Relaxed point defects in OC35Al2Si34 (Amm2)

Each is one defect in a periodic cell, named by the atoms that it adds and removes. Nearby atoms may have rearranged, and its site needn't be the most stable one. Unless it was free, the lattice is the bulk crystal's, which may come from another functional.

O in place of one Si atom (Al6C105O4Si101, charge -1, atomic moments summing to 0.6 μB), loosely relaxed in r2SCAN:
216
Lattice="0 0 8.7354 0 -9.2471 4.3677 27.776 0 0" pbc="T T T"
C 12.36 0.001 0.001
C 15.431 0 0.007
C 18.504 0 0.013
C 21.574 0 0.019
C 24.643 0 0.032
O 27.481 0 0.016
Al 27.747 -1.545 1.049
Si 3.084 -1.556 1.142
Si 24.653 -1.551 1.117
Si 6.192 -1.528 1.085
Si 9.275 -1.541 1.086
Si 12.353 -1.54 1.093
Si 15.43 -1.541 1.099
Si 18.506 -1.541 1.105
Si 21.58 -1.543 1.11
C 10.815 -4.621 2.184
C 13.891 -4.623 2.189
C 16.967 -4.623 2.195
C 20.041 -4.623 2.2
C 23.113 -4.624 2.203
C 26.164 -4.623 2.214
C 1.556 -1.562 2.23
C 4.663 -1.566 2.185
C 7.753 -1.554 2.187
C 10.819 -1.541 2.184
C 13.893 -1.541 2.188
C 16.966 -1.541 2.194
C 20.038 -1.542 2.2
C 23.104 -1.543 2.205
C 26.148 -1.54 2.226
Si 1.606 -3.109 3.177
Si 26.14 -3.078 3.213
Si 4.657 0 3.241
Si 7.757 0.001 3.248
Si 4.645 -6.269 3.286
Si 1.579 -6.188 3.261
Si 7.727 -6.17 3.266
Si 10.81 -6.164 3.274
Si 13.89 -6.165 3.28
Si 16.969 -6.165 3.287
Si 20.048 -6.165 3.291
Si 23.132 -6.167 3.295
Si 26.221 -6.168 3.276
Si 4.657 -3.121 3.251
Si 7.738 -3.083 3.271
Si 10.811 -3.081 3.277
Si 13.891 -3.082 3.281
Si 16.971 -3.082 3.287
Si 20.051 -3.083 3.291
Si 23.13 -3.083 3.293
Si 10.818 0 3.274
Si 13.892 0 3.279
Si 16.969 0 3.285
Si 20.046 0 3.291
Si 23.126 -0.001 3.298
Si 26.206 0 3.289
C 0.013 -6.184 4.219
C 3.08 -3.128 4.324
O 27.758 -3.099 4.252
C 3.103 0 4.293
C 6.224 0.001 4.315
C 27.764 -0.001 4.251
C 3.117 -6.189 4.379
C 6.195 -6.177 4.361
C 9.273 -6.164 4.361
C 12.353 -6.164 4.369
C 15.429 -6.164 4.376
C 18.505 -6.164 4.381
C 21.581 -6.165 4.385
C 24.661 -6.166 4.388
C 6.189 -3.085 4.363
C 9.277 -3.085 4.371
C 12.354 -3.082 4.37
C 15.43 -3.082 4.376
C 18.508 -3.083 4.382
C 21.589 -3.084 4.389
C 24.694 -3.084 4.405
C 9.287 0.001 4.364
C 12.358 0.001 4.37
C 15.43 0 4.375
C 18.504 0 4.38
C 21.576 0 4.385
C 24.651 -0.001 4.394
C 6.337 -9.245 4.477
C 2.85 -9.245 4.638
Si 3.11 -1.564 5.326
Al 27.747 -7.703 5.418
Al 27.771 -4.689 5.434
Si 3.115 -4.638 5.45
Si 6.193 -4.621 5.448
Si 6.232 -1.508 5.417
Si 3.084 -7.688 5.511
Si 6.193 -7.717 5.453
Si 9.275 -7.706 5.454
Si 12.353 -7.706 5.461
Si 15.43 -7.706 5.467
Si 18.506 -7.706 5.472
Si 21.58 -7.705 5.478
Si 24.652 -7.698 5.485
Si 9.272 -4.626 5.458
Si 12.351 -4.624 5.462
Si 15.43 -4.623 5.468
Si 18.508 -4.624 5.474
Si 21.586 -4.627 5.479
Si 24.664 -4.639 5.483
Al 0.019 -1.467 5.488
Si 9.278 -1.539 5.458
Si 12.353 -1.541 5.462
Si 15.43 -1.541 5.467
Si 18.507 -1.541 5.472
Si 21.585 -1.54 5.478
Si 24.669 -1.527 5.49
C 4.647 -1.438 6.408
C 4.664 -4.555 6.537
C 7.735 -4.624 6.547
C 1.702 -1.55 6.526
C 7.742 -1.536 6.541
C 1.558 -7.68 6.602
C 4.664 -7.678 6.553
C 7.754 -7.692 6.556
C 10.819 -7.704 6.551
C 13.892 -7.705 6.556
C 16.966 -7.705 6.562
C 20.037 -7.705 6.567
C 23.104 -7.706 6.573
C 26.146 -7.705 6.595
C 1.607 -4.592 6.551
C 10.815 -4.625 6.552
C 13.891 -4.623 6.557
C 16.967 -4.623 6.563
C 20.042 -4.624 6.568
C 23.114 -4.625 6.57
C 26.166 -4.621 6.581
C 10.82 -1.541 6.551
C 13.893 -1.541 6.556
C 16.967 -1.541 6.562
C 20.04 -1.542 6.566
C 23.111 -1.543 6.569
C 26.164 -1.536 6.595
Si 1.605 -6.135 7.547
Si 1.525 -9.245 7.618
Si 7.738 -6.164 7.639
Si 10.811 -6.165 7.644
Si 13.891 -6.165 7.648
Si 26.14 -6.167 7.58
Si 4.657 -6.126 7.619
Si 1.579 -3.057 7.629
Si 7.727 -3.077 7.635
Si 10.811 -3.082 7.642
Si 13.89 -3.082 7.648
Si 26.221 -3.077 7.644
Si 10.817 0 7.644
Si 13.894 0 7.648
Si 16.971 -6.165 7.654
Si 20.051 -6.165 7.659
Si 23.13 -6.166 7.661
Si 16.969 -3.082 7.654
Si 20.048 -3.082 7.659
Si 23.132 -3.082 7.662
Si 4.645 -2.98 7.653
Si 7.718 0.001 7.651
Si 16.97 0 7.653
Si 20.045 0 7.657
Si 23.115 -0.001 7.662
O 27.758 -6.148 8.619
C 0.013 -3.065 8.587
C 6.188 -6.163 8.731
C 9.278 -6.161 8.739
C 12.354 -6.164 8.738
C 15.43 -6.164 8.744
C 18.508 -6.164 8.75
C 3.079 -6.116 8.693
C 3.118 -3.057 8.748
C 6.195 -3.068 8.73
C 9.274 -3.082 8.728
C 12.353 -3.082 8.737
C 15.429 -3.082 8.743
C 18.505 -3.082 8.749
C 9.293 0 8.73
C 21.589 -6.163 8.757
C 24.694 -6.163 8.773
C 21.581 -3.082 8.752
C 24.661 -3.083 8.755
Si 3.109 -7.682 9.693
Si 6.231 -7.739 9.785
Si 9.278 -7.708 9.826
Si 12.353 -7.705 9.83
Si 15.43 -7.706 9.835
Si 18.508 -7.706 9.84
Si 21.585 -7.708 9.846
Si 3.117 -4.609 9.819
Si 6.193 -4.625 9.816
Si 9.273 -4.621 9.825
Si 12.351 -4.623 9.83
Si 15.43 -4.623 9.836
Si 18.508 -4.623 9.841
Si 21.585 -4.621 9.847
Al 27.771 -4.559 9.802
Al 0.019 -7.782 9.855
Si 24.67 -7.721 9.857
Si 24.663 -4.609 9.851
C 4.645 -7.813 10.78
C 1.699 -7.694 10.891
C 7.742 -7.71 10.909
C 10.82 -7.705 10.919
C 13.893 -7.705 10.924
C 16.967 -7.705 10.929
C 20.04 -7.705 10.934
C 23.111 -7.706 10.937
C 1.609 -4.652 10.919
C 4.665 -4.694 10.906
C 7.735 -4.622 10.913
C 26.165 -7.708 10.961
O 4.259 -9.245 11.322
Si 2.182 -9.245 11.744
Si 26.143 -9.246 12.008

C in place of one Al atom (Al5C106O3Si102, charge +1), loosely relaxed in r2SCAN:
216
Lattice="0 0 8.7354 0 -9.2471 4.3677 27.776 0 0" pbc="T T T"
C 3.026 -0.009 0.016
C 9.25 0.001 0
C 12.343 0.001 -0.001
C 15.434 0.001 -0.001
C 18.527 0.001 0
C 24.751 -0.009 0.016
Al 0.001 -1.573 1.021
Si 3.101 -1.556 1.103
Si 24.676 -1.556 1.103
Si 6.183 -1.541 1.093
Si 9.263 -1.541 1.092
Si 12.347 -1.541 1.092
Si 15.43 -1.541 1.092
Si 18.513 -1.541 1.092
Si 21.594 -1.541 1.093
C 1.584 -1.536 2.192
C 4.641 -1.54 2.183
C 7.717 -1.54 2.183
C 10.802 -1.54 2.183
C 13.888 -1.541 2.183
C 16.975 -1.54 2.183
C 20.06 -1.54 2.183
C 23.135 -1.54 2.183
C 26.193 -1.535 2.192
C 1.57 -4.672 2.274
C 26.207 -4.672 2.274
Si 1.635 -3.081 3.199
Si 26.142 -3.081 3.199
Si 1.582 -6.23 3.348
Si 4.65 -6.169 3.273
Si 7.723 -6.166 3.275
Si 10.805 -6.165 3.275
Si 13.888 -6.165 3.275
Si 16.972 -6.165 3.275
Si 20.054 -6.165 3.275
Si 23.127 -6.169 3.274
Si 26.195 -6.229 3.348
Si 4.644 -3.084 3.266
Si 7.721 -3.082 3.273
Si 10.804 -3.082 3.275
Si 13.888 -3.083 3.275
Si 16.973 -3.082 3.275
Si 20.056 -3.082 3.273
Si 23.133 -3.084 3.266
Si 7.715 0 3.275
Si 10.802 0 3.275
Si 13.888 0 3.275
Si 16.974 0 3.276
Si 20.062 0 3.276
O 0.001 -3.131 4.246
C 0 -0.004 4.252
C 6.152 -9.246 4.37
C 21.625 -9.245 4.37
C 3.122 -6.159 4.383
C 6.176 -6.164 4.368
C 9.258 -6.164 4.367
C 12.345 -6.165 4.367
C 15.432 -6.165 4.367
C 18.519 -6.164 4.367
C 21.601 -6.164 4.368
C 24.655 -6.159 4.383
C 3.073 -3.079 4.374
C 6.168 -3.083 4.37
C 9.256 -3.082 4.368
C 12.344 -3.082 4.367
C 15.432 -3.082 4.367
C 18.521 -3.082 4.368
C 21.609 -3.083 4.37
C 24.703 -3.079 4.374
C 6.164 0.001 4.364
C 12.344 0 4.367
C 15.432 0.001 4.367
C 21.613 0.001 4.364
C 0 -6.45 4.513
Si 3.041 -7.689 5.432
Si 24.736 -7.689 5.432
Si 3.095 -1.525 5.448
Si 24.682 -1.524 5.447
Si 6.155 -7.703 5.457
Si 9.254 -7.705 5.459
Si 12.344 -7.706 5.459
Si 15.433 -7.705 5.459
Si 18.523 -7.705 5.459
Si 21.621 -7.703 5.457
Al 0 -4.641 5.48
Si 3.126 -4.623 5.465
Si 6.189 -4.624 5.462
Si 9.266 -4.624 5.46
Si 12.347 -4.624 5.459
Si 15.429 -4.624 5.459
Si 18.511 -4.623 5.46
Si 21.588 -4.624 5.462
Si 24.651 -4.624 5.465
Al 0 -1.505 5.452
Si 6.18 -1.538 5.461
Si 9.262 -1.54 5.459
Si 12.346 -1.541 5.459
Si 15.431 -1.541 5.459
Si 18.514 -1.539 5.459
Si 21.597 -1.538 5.461
C 0 -7.294 5.705
C 1.334 -7.628 6.438
C 26.443 -7.628 6.438
C 4.576 -7.706 6.55
C 4.631 -1.537 6.545
C 23.146 -1.536 6.546
C 7.696 -7.706 6.551
C 10.795 -7.706 6.551
C 13.888 -7.706 6.551
C 16.981 -7.706 6.551
C 20.081 -7.706 6.551
C 23.201 -7.706 6.55
C 1.611 -4.602 6.555
C 4.647 -4.62 6.555
C 7.72 -4.622 6.552
C 10.803 -4.623 6.551
C 13.888 -4.623 6.551
C 16.974 -4.623 6.551
C 20.057 -4.622 6.552
C 23.13 -4.619 6.556
C 26.166 -4.602 6.555
C 1.614 -1.564 6.551
C 26.163 -1.564 6.551
C 7.715 -1.54 6.551
C 10.801 -1.54 6.551
C 13.888 -1.541 6.551
C 16.976 -1.54 6.551
C 20.062 -1.54 6.551
Si 1.493 -9.24 7.605
Si 4.623 -9.245 7.641
Si 23.154 -9.245 7.641
Si 26.284 -9.239 7.605
Si 4.623 -6.164 7.637
Si 7.712 -6.165 7.641
Si 10.801 -6.165 7.642
Si 13.888 -6.165 7.642
Si 16.975 -6.164 7.643
Si 20.064 -6.165 7.641
Si 23.154 -6.163 7.637
Si 1.588 -6.117 7.567
Si 26.189 -6.117 7.568
Si 1.56 -3.077 7.64
Si 7.723 -3.081 7.643
Si 10.805 -3.082 7.643
Si 13.888 -3.082 7.643
Si 16.972 -3.082 7.643
Si 20.054 -3.081 7.643
Si 26.217 -3.077 7.64
Si 1.564 -0.036 7.575
Si 4.619 0 7.64
Si 10.801 0.001 7.643
Si 13.888 0 7.643
Si 16.976 0.001 7.643
Si 23.158 0 7.641
Si 26.213 -0.036 7.575
Si 4.635 -3.082 7.652
Si 23.142 -3.082 7.652
O 0.001 -0.171 8.45
O 0 -6.148 8.6
C 0.001 -3.118 8.598
C 3.061 -9.22 8.702
C 9.255 -9.246 8.734
C 18.522 -9.246 8.734
C 24.715 -9.219 8.702
C 3.031 -6.179 8.74
C 6.154 -6.168 8.734
C 9.251 -6.165 8.734
C 12.343 -6.165 8.734
C 15.433 -6.165 8.734
C 18.526 -6.165 8.734
C 21.623 -6.168 8.734
C 24.746 -6.178 8.74
C 6.175 -3.079 8.735
C 9.259 -3.081 8.735
C 12.345 -3.082 8.735
C 15.432 -3.082 8.735
C 18.518 -3.081 8.735
C 21.601 -3.079 8.735
C 3.09 -3.096 8.759
C 24.687 -3.096 8.758
Al 0 -7.759 9.827
Si 3.085 -7.721 9.839
Si 6.177 -7.711 9.826
Si 9.261 -7.706 9.827
Si 12.346 -7.706 9.827
Si 15.431 -7.706 9.827
Si 18.516 -7.706 9.827
Si 21.599 -7.71 9.827
Si 24.691 -7.721 9.839
Al 0 -4.569 9.844
Si 6.181 -4.623 9.823
Si 9.262 -4.623 9.826
Si 12.346 -4.623 9.826
Si 15.43 -4.623 9.826
Si 18.514 -4.623 9.826
Si 21.596 -4.623 9.823
Si 3.085 -4.63 9.855
Si 24.691 -4.629 9.856
C 4.631 -7.706 10.915
C 7.713 -7.706 10.918
C 10.8 -7.705 10.918
C 13.888 -7.706 10.918
C 16.977 -7.705 10.918
C 20.064 -7.705 10.918
C 23.146 -7.706 10.914
C 4.639 -4.633 10.916
C 7.715 -4.624 10.917
C 10.801 -4.624 10.918
C 13.888 -4.624 10.918
C 16.976 -4.624 10.918
C 20.062 -4.624 10.917
C 23.138 -4.633 10.916
C 1.584 -7.71 10.963
C 26.192 -7.71 10.963
Si 7.712 -9.246 12.01
Si 20.065 -9.246 12.01

Al in place of one O atom (Al7C105O2Si102, charge +1), loosely relaxed in r2SCAN:
216
Lattice="0 0 8.7354 0 -9.2471 4.3677 27.776 0 0" pbc="T T T"
C 3.283 -0.014 0.042
C 6.264 -0.007 0.01
C 9.303 -0.007 0.008
C 12.359 -0.007 0.008
C 15.419 -0.007 0.009
C 18.474 -0.006 0.008
C 21.513 -0.006 0.01
C 24.495 -0.013 0.041
Al 0.001 -1.483 0.99
Si 3.18 -1.562 1.109
Si 24.598 -1.561 1.109
Si 6.239 -1.549 1.099
Si 9.298 -1.549 1.097
Si 12.359 -1.548 1.098
Si 15.419 -1.548 1.098
Si 18.479 -1.548 1.097
Si 21.538 -1.548 1.099
C 1.618 -4.617 2.193
C 4.689 -4.632 2.19
C 7.756 -4.631 2.192
C 10.822 -4.631 2.192
C 13.889 -4.63 2.193
C 16.956 -4.63 2.192
C 20.022 -4.63 2.192
C 23.088 -4.631 2.19
C 26.159 -4.617 2.193
C 4.701 -1.553 2.2
C 23.076 -1.552 2.2
C 1.628 -1.519 2.17
C 7.762 -1.55 2.193
C 10.824 -1.548 2.192
C 13.889 -1.548 2.193
C 16.953 -1.548 2.192
C 20.016 -1.549 2.193
C 26.149 -1.519 2.171
Si 1.656 -3.06 3.178
Si 26.121 -3.06 3.179
Si 4.697 -6.174 3.278
Si 7.761 -6.172 3.28
Si 10.826 -6.172 3.281
Si 13.889 -6.172 3.282
Si 16.952 -6.172 3.281
Si 20.016 -6.171 3.28
Si 23.08 -6.173 3.278
Si 1.656 -6.123 3.257
Si 26.121 -6.122 3.258
Si 4.696 -3.094 3.274
Si 7.759 -3.091 3.28
Si 10.825 -3.09 3.281
Si 13.889 -3.09 3.282
Si 16.952 -3.09 3.281
Si 20.018 -3.09 3.281
Si 23.081 -3.093 3.274
Si 1.603 -0.026 3.281
Si 4.692 -0.007 3.285
Si 7.763 -0.008 3.281
Si 10.827 -0.007 3.281
Si 13.889 -0.007 3.282
Si 16.951 -0.007 3.281
Si 20.014 -0.007 3.281
Si 23.086 -0.007 3.285
Si 26.175 -0.026 3.282
C 0.001 -6.282 4.22
O 0.001 -3.12 4.227
C 0.001 -0.031 4.197
C 3.147 -6.175 4.377
C 6.22 -6.173 4.376
C 9.288 -6.173 4.375
C 12.355 -6.172 4.376
C 15.422 -6.171 4.376
C 18.489 -6.172 4.375
C 21.558 -6.172 4.376
C 24.63 -6.174 4.377
C 3.108 -3.092 4.359
C 6.214 -3.093 4.379
C 9.287 -3.091 4.375
C 12.355 -3.09 4.376
C 15.422 -3.09 4.376
C 18.491 -3.09 4.376
C 21.564 -3.092 4.38
C 24.669 -3.091 4.36
C 3.144 -0.013 4.378
C 6.222 -0.007 4.375
C 9.29 -0.007 4.375
C 12.356 -0.007 4.376
C 15.422 -0.007 4.376
C 18.487 -0.007 4.375
C 21.555 -0.007 4.375
C 24.633 -0.012 4.378
Al 0.001 -4.678 5.43
Si 3.183 -7.712 5.473
Si 6.243 -7.713 5.467
Si 9.299 -7.713 5.465
Si 12.359 -7.713 5.465
Si 15.418 -7.713 5.465
Si 18.478 -7.713 5.465
Si 21.535 -7.712 5.467
Si 24.595 -7.711 5.473
Si 3.153 -4.632 5.46
Si 6.228 -4.633 5.467
Si 9.293 -4.632 5.465
Si 12.357 -4.631 5.465
Si 15.42 -4.631 5.466
Si 18.485 -4.631 5.465
Si 21.55 -4.632 5.467
Si 24.625 -4.631 5.46
Si 3.174 -1.55 5.452
Al 0.001 -1.471 5.49
Si 6.238 -1.55 5.464
Si 9.298 -1.549 5.463
Si 12.359 -1.549 5.465
Si 15.419 -1.548 5.465
Si 18.48 -1.548 5.464
Si 21.54 -1.549 5.465
Si 24.604 -1.549 5.452
Al 0.001 -7.568 5.745
C 1.622 -4.628 6.546
C 26.156 -4.627 6.546
C 1.678 -1.589 6.531
C 26.1 -1.588 6.531
C 1.688 -7.709 6.625
C 4.702 -7.708 6.565
C 7.763 -7.712 6.562
C 10.825 -7.712 6.56
C 13.889 -7.712 6.561
C 16.952 -7.712 6.56
C 20.014 -7.711 6.562
C 23.076 -7.708 6.565
C 26.089 -7.708 6.625
C 4.68 -4.627 6.553
C 7.754 -4.631 6.56
C 10.821 -4.631 6.559
C 13.889 -4.63 6.56
C 16.956 -4.63 6.559
C 20.023 -4.63 6.56
C 23.097 -4.626 6.553
C 4.703 -1.551 6.552
C 7.764 -1.549 6.557
C 10.825 -1.549 6.559
C 13.889 -1.548 6.56
C 16.952 -1.548 6.559
C 20.013 -1.548 6.558
C 23.075 -1.55 6.552
Si 4.699 -6.167 7.645
Si 7.761 -6.171 7.648
Si 10.825 -6.171 7.649
Si 13.889 -6.171 7.65
Si 16.952 -6.171 7.649
Si 20.017 -6.171 7.648
Si 23.079 -6.166 7.645
Si 1.717 -6.141 7.566
Si 26.062 -6.14 7.566
Si 1.585 -3.084 7.626
Si 4.685 -3.086 7.649
Si 7.76 -3.089 7.648
Si 10.826 -3.09 7.648
Si 13.889 -3.089 7.649
Si 16.952 -3.089 7.648
Si 20.018 -3.088 7.648
Si 23.092 -3.086 7.649
Si 26.193 -3.083 7.626
Si 1.864 -0.119 7.641
Si 25.914 -0.117 7.641
Si 4.761 -0.012 7.647
Si 7.784 -0.008 7.647
Si 10.833 -0.007 7.648
Si 13.889 -0.007 7.649
Si 16.945 -0.007 7.648
Si 19.993 -0.007 7.647
Si 23.016 -0.011 7.647
O 0 -6.139 8.595
C 0.001 -3.041 8.563
C 6.214 -6.168 8.747
C 9.286 -6.171 8.744
C 12.355 -6.171 8.744
C 15.423 -6.171 8.744
C 18.491 -6.17 8.744
C 21.563 -6.167 8.747
C 3.134 -3.088 8.739
C 6.217 -3.089 8.742
C 9.288 -3.089 8.743
C 12.355 -3.089 8.744
C 15.422 -3.089 8.744
C 18.49 -3.089 8.743
C 21.56 -3.088 8.743
C 24.643 -3.088 8.739
C 3.12 -6.157 8.767
C 24.658 -6.156 8.767
Al 0.001 -7.715 9.634
Si 3.151 -7.731 9.827
Si 6.228 -7.714 9.83
Si 9.294 -7.713 9.831
Si 12.358 -7.713 9.833
Si 15.42 -7.712 9.833
Si 18.483 -7.712 9.831
Si 21.549 -7.713 9.83
Si 24.627 -7.73 9.827
Si 3.158 -4.606 9.838
Si 6.23 -4.627 9.834
Si 9.294 -4.63 9.832
Si 12.358 -4.63 9.833
Si 15.42 -4.63 9.833
Si 18.484 -4.629 9.833
Si 21.548 -4.626 9.834
Si 24.619 -4.605 9.838
Al 0.001 -4.522 9.802
C 1.607 -7.693 10.91
C 4.683 -7.714 10.923
C 7.756 -7.712 10.926
C 10.823 -7.713 10.927
C 13.889 -7.713 10.928
C 16.955 -7.712 10.926
C 20.021 -7.711 10.926
C 23.095 -7.713 10.923
C 26.171 -7.692 10.91
Al 0.001 -8.093 12.124

Al in place of one O atom (Al7C105O2Si102, charge +3), loosely relaxed in r2SCAN:
216
Lattice="0 0 8.7354 0 -9.2471 4.3677 27.776 0 0" pbc="T T T"
C 3.183 -0.011 0.04
C 6.23 -0.007 0.016
C 9.288 -0.007 0.011
C 12.355 -0.008 0.01
C 15.422 -0.008 0.01
C 18.489 -0.007 0.011
C 21.547 -0.007 0.016
C 24.596 -0.011 0.039
Al 0.001 -1.61 1.104
Si 3.175 -1.575 1.11
Si 6.244 -1.554 1.101
Si 9.303 -1.551 1.097
Si 18.475 -1.551 1.097
Si 21.534 -1.554 1.101
Si 24.602 -1.575 1.11
Si 12.36 -1.55 1.097
Si 15.417 -1.55 1.097
C 1.619 -4.618 2.192
C 4.687 -4.63 2.189
C 7.752 -4.632 2.192
C 10.82 -4.632 2.194
C 13.889 -4.632 2.194
C 16.957 -4.632 2.194
C 20.026 -4.631 2.192
C 23.091 -4.63 2.188
C 26.158 -4.617 2.191
C 4.689 -1.551 2.194
C 23.088 -1.55 2.194
C 1.637 -1.528 2.189
C 7.754 -1.549 2.194
C 10.821 -1.549 2.193
C 13.889 -1.549 2.193
C 16.956 -1.549 2.193
C 20.023 -1.549 2.194
C 26.141 -1.527 2.188
Si 1.671 -3.072 3.191
Si 26.107 -3.072 3.191
Si 4.711 -6.166 3.28
Si 7.772 -6.172 3.281
Si 10.831 -6.173 3.283
Si 13.889 -6.173 3.283
Si 16.947 -6.173 3.282
Si 20.006 -6.171 3.281
Si 23.066 -6.166 3.279
Si 1.679 -6.087 3.28
Si 26.099 -6.085 3.279
Si 4.707 -3.094 3.271
Si 7.769 -3.092 3.279
Si 10.829 -3.091 3.281
Si 13.889 -3.091 3.281
Si 16.948 -3.091 3.281
Si 20.009 -3.091 3.279
Si 23.07 -3.093 3.271
Si 1.606 -0.021 3.277
Si 4.702 -0.008 3.278
Si 7.772 -0.008 3.28
Si 10.831 -0.009 3.282
Si 13.889 -0.009 3.281
Si 16.947 -0.009 3.281
Si 20.006 -0.008 3.281
Si 23.075 -0.008 3.279
Si 26.172 -0.021 3.277
C 0 -6.231 4.227
O 0.001 -3.109 4.237
C 0.001 -0.03 4.186
C 3.153 -6.167 4.383
C 6.217 -6.173 4.376
C 9.286 -6.173 4.378
C 12.355 -6.173 4.379
C 15.423 -6.173 4.378
C 18.492 -6.173 4.378
C 21.56 -6.173 4.376
C 24.624 -6.167 4.382
C 3.106 -3.096 4.369
C 6.207 -3.092 4.379
C 9.283 -3.091 4.378
C 12.354 -3.091 4.377
C 15.424 -3.091 4.377
C 18.495 -3.091 4.377
C 21.57 -3.092 4.379
C 24.671 -3.096 4.368
C 3.137 -0.011 4.378
C 6.215 -0.007 4.374
C 9.286 -0.008 4.377
C 12.355 -0.008 4.378
C 15.423 -0.008 4.377
C 18.492 -0.007 4.377
C 21.563 -0.007 4.375
C 24.641 -0.011 4.378
Al 0.001 -4.648 5.446
Si 3.191 -1.557 5.437
Si 24.587 -1.557 5.437
Al 0.001 -1.489 5.444
Si 3.18 -7.696 5.476
Si 6.248 -7.709 5.468
Si 9.304 -7.713 5.466
Si 12.36 -7.714 5.466
Si 15.417 -7.714 5.466
Si 18.474 -7.713 5.466
Si 21.529 -7.709 5.469
Si 24.597 -7.696 5.476
Si 3.165 -4.63 5.473
Si 6.24 -4.632 5.466
Si 9.301 -4.632 5.466
Si 12.36 -4.632 5.466
Si 15.418 -4.632 5.466
Si 18.477 -4.631 5.466
Si 21.538 -4.632 5.467
Si 24.612 -4.629 5.472
Si 6.248 -1.549 5.461
Si 9.304 -1.55 5.464
Si 12.36 -1.55 5.465
Si 15.417 -1.55 5.465
Si 18.474 -1.55 5.464
Si 21.53 -1.549 5.461
Al 0.001 -7.516 5.762
C 1.651 -1.594 6.526
C 26.126 -1.594 6.525
C 1.686 -7.705 6.619
C 4.691 -7.711 6.559
C 7.756 -7.713 6.562
C 10.822 -7.714 6.563
C 13.889 -7.714 6.562
C 16.956 -7.713 6.562
C 20.021 -7.713 6.563
C 23.086 -7.711 6.559
C 26.092 -7.705 6.618
C 1.622 -4.622 6.552
C 4.681 -4.627 6.558
C 7.751 -4.631 6.561
C 10.82 -4.632 6.562
C 13.889 -4.632 6.562
C 16.958 -4.632 6.562
C 20.026 -4.631 6.561
C 23.097 -4.627 6.558
C 26.155 -4.622 6.551
C 4.691 -1.551 6.552
C 23.087 -1.551 6.552
C 7.756 -1.549 6.559
C 10.821 -1.549 6.561
C 13.889 -1.55 6.561
C 16.956 -1.549 6.56
C 20.022 -1.548 6.56
Si 1.923 -0.11 7.493
Si 25.855 -0.111 7.493
Si 4.71 -6.168 7.641
Si 7.771 -6.171 7.647
Si 20.007 -6.171 7.647
Si 23.067 -6.168 7.641
Si 1.724 -6.135 7.566
Si 26.053 -6.135 7.564
Si 1.593 -3.095 7.643
Si 7.77 -3.09 7.648
Si 10.83 -3.09 7.649
Si 13.889 -3.091 7.649
Si 16.947 -3.09 7.649
Si 20.008 -3.09 7.648
Si 26.186 -3.095 7.642
Si 4.756 -0.012 7.634
Si 7.781 -0.009 7.645
Si 10.833 -0.009 7.649
Si 13.889 -0.009 7.649
Si 16.945 -0.009 7.648
Si 19.996 -0.009 7.645
Si 23.021 -0.012 7.634
Si 10.83 -6.173 7.65
Si 13.889 -6.173 7.65
Si 16.948 -6.173 7.65
Si 4.697 -3.09 7.652
Si 23.081 -3.09 7.652
O 0.002 -6.143 8.604
C 0.001 -3.055 8.572
C 6.208 -6.17 8.747
C 9.283 -6.172 8.747
C 12.354 -6.173 8.747
C 15.424 -6.173 8.747
C 18.494 -6.172 8.747
C 21.569 -6.17 8.747
C 3.133 -3.089 8.738
C 6.214 -3.089 8.742
C 9.285 -3.09 8.745
C 12.355 -3.091 8.745
C 15.423 -3.091 8.745
C 18.492 -3.09 8.744
C 21.564 -3.088 8.742
C 24.645 -3.089 8.738
C 3.107 -6.158 8.775
C 24.671 -6.158 8.774
Al 0.001 -7.718 9.608
Si 3.185 -7.726 9.81
Si 6.243 -7.714 9.827
Si 9.302 -7.714 9.832
Si 12.36 -7.715 9.834
Si 15.418 -7.715 9.834
Si 18.476 -7.714 9.832
Si 21.535 -7.714 9.827
Si 24.592 -7.725 9.81
Si 3.168 -4.603 9.842
Si 6.241 -4.627 9.832
Si 9.301 -4.63 9.834
Si 12.36 -4.631 9.834
Si 15.418 -4.631 9.834
Si 18.476 -4.63 9.833
Si 21.536 -4.626 9.832
Si 24.609 -4.603 9.841
Al 0.001 -4.549 9.802
C 1.597 -7.705 10.938
C 4.675 -7.712 10.927
C 7.75 -7.713 10.929
C 10.82 -7.714 10.93
C 13.889 -7.714 10.93
C 16.958 -7.713 10.93
C 20.028 -7.713 10.929
C 23.102 -7.712 10.927
C 26.18 -7.704 10.938
Al 0.001 -7.963 12.083
